Relaxed structures: Zn0.1875Cd0.8125Se/ZnTe on Zn0.125Cd0.875Se(001)

Each layer is strained to the substrate's lattice, and an alloy is one quasirandom cell.

Bulk ZnTe, strained in its (001) plane (ZnTe), relaxed in r2SCAN+rVV10:
{"group": "I-4m2", "cell": {"a": 4.283, "c": 6.122}, "sites": [["Te", "2b", 0, 0, 0.5], ["Zn", "2d", 0, 0.5, 0.75]]}

A superlattice of the two layers (20 Cd, 24 Se, 24 Te and 28 Zn atoms), relaxed in r2SCAN:
96
Lattice="8.5659 0 0 0 8.5659 0 0 0 36.317" pbc="T T T"
Zn 0 0 0.71
Cd 0 4.283 0.7
Cd 4.283 0 0.776
Cd 4.283 4.283 0.775
Se 1.998 0 2.162
Se 6.568 0 2.162
Se 2.112 4.283 2.279
Se 6.454 4.283 2.279
Cd 2.055 2.11 3.775
Cd 6.511 2.11 3.775
Cd 2.055 6.456 3.775
Cd 6.511 6.456 3.775
Se 4.283 2.131 5.194
Se 4.283 6.435 5.194
Se 0 2.14 5.444
Se 0 6.426 5.444
Zn 0 0 6.729
Cd 4.283 0 6.732
Zn 0 4.283 6.742
Cd 4.283 4.283 6.727
Se 2.025 0 8.117
Se 6.541 0 8.117
Se 2.022 4.283 8.144
Se 6.544 4.283 8.144
Cd 2.069 2.126 9.681
Cd 6.497 2.126 9.681
Cd 2.069 6.44 9.681
Cd 6.497 6.44 9.681
Se 4.283 2.142 11.124
Se 4.283 6.424 11.124
Se 0 2.031 11.325
Se 0 6.535 11.325
Zn 0 0 12.724
Cd 4.283 0 12.676
Cd 0 4.283 12.725
Cd 4.283 4.283 12.67
Se 2.042 0 14.114
Se 6.524 0 14.114
Se 2.16 4.283 14.233
Se 6.406 4.283 14.233
Cd 2.127 2.105 15.72
Cd 6.439 2.105 15.72
Cd 2.127 6.461 15.72
Cd 6.439 6.461 15.72
Se 0 2.133 17.293
Se 4.283 2.12 17.262
Se 0 6.433 17.293
Se 4.283 6.446 17.262
Zn 4.283 4.283 18.535
Zn 0 0 18.59
Zn 4.283 0 18.572
Zn 0 4.283 18.568
Te 2.146 0 20.09
Te 6.42 0 20.09
Te 2.15 4.283 20.07
Te 6.416 4.283 20.07
Zn 2.143 2.145 21.598
Zn 6.422 2.145 21.598
Zn 2.143 6.421 21.598
Zn 6.422 6.421 21.598
Te 0 2.144 23.123
Te 4.283 2.143 23.127
Te 0 6.422 23.123
Te 4.283 6.423 23.127
Zn 0 0 24.65
Zn 4.283 0 24.65
Zn 0 4.283 24.651
Zn 4.283 4.283 24.652
Te 2.142 0 26.179
Te 6.423 0 26.179
Te 2.141 4.283 26.177
Te 6.424 4.283 26.177
Zn 2.143 2.143 27.705
Zn 6.423 2.143 27.705
Zn 2.143 6.423 27.705
Zn 6.423 6.423 27.705
Te 0 2.143 29.228
Te 4.283 2.15 29.238
Te 0 6.423 29.228
Te 4.283 6.416 29.238
Zn 0 0 30.751
Zn 4.283 0 30.751
Zn 0 4.283 30.757
Zn 4.283 4.283 30.787
Te 2.141 0 32.272
Te 6.424 0 32.272
Te 2.125 4.283 32.306
Te 6.441 4.283 32.306
Zn 2.124 2.128 33.819
Zn 6.442 2.128 33.819
Zn 2.124 6.438 33.819
Zn 6.442 6.438 33.819
Te 4.283 2.142 35.306
Te 4.283 6.424 35.306
Te 0 2.044 35.367
Te 0 6.522 35.367
